Relaxed structures from a DFT study of Pd (Fm-3m)

They can include metastable forms and reference structures, such as a clean host or a free molecule. Learned potentials proposed many of the starting structures, and made any amorphous part.

A crystal (Pd), relaxed in rev-vdW-DF2:
1
Lattice="0 1.9579 1.9579 1.9579 0 1.9579 1.9579 1.9579 0" pbc="T T T"
Pd 0 0 0

A crystal (Pd, net moment 0.4 μB), relaxed in r2SCAN+rVV10:
1
Lattice="0 1.9472 1.9472 1.9472 0 1.9472 1.9472 1.9472 0" pbc="T T T"
Pd 0 0 0

A crystal (Pd, net moment 0.3 μB), relaxed in optB88-vdW:
1
Lattice="0 1.9716 1.9716 1.9716 0 1.9716 1.9716 1.9716 0" pbc="T T T"
Pd 0 0 0

A crystal (Pd, net moment 0.4 μB), relaxed in RPBE:
1
Lattice="0 1.9914 1.9914 1.9914 0 1.9914 1.9914 1.9914 0" pbc="T T T"
Pd 0 0 0
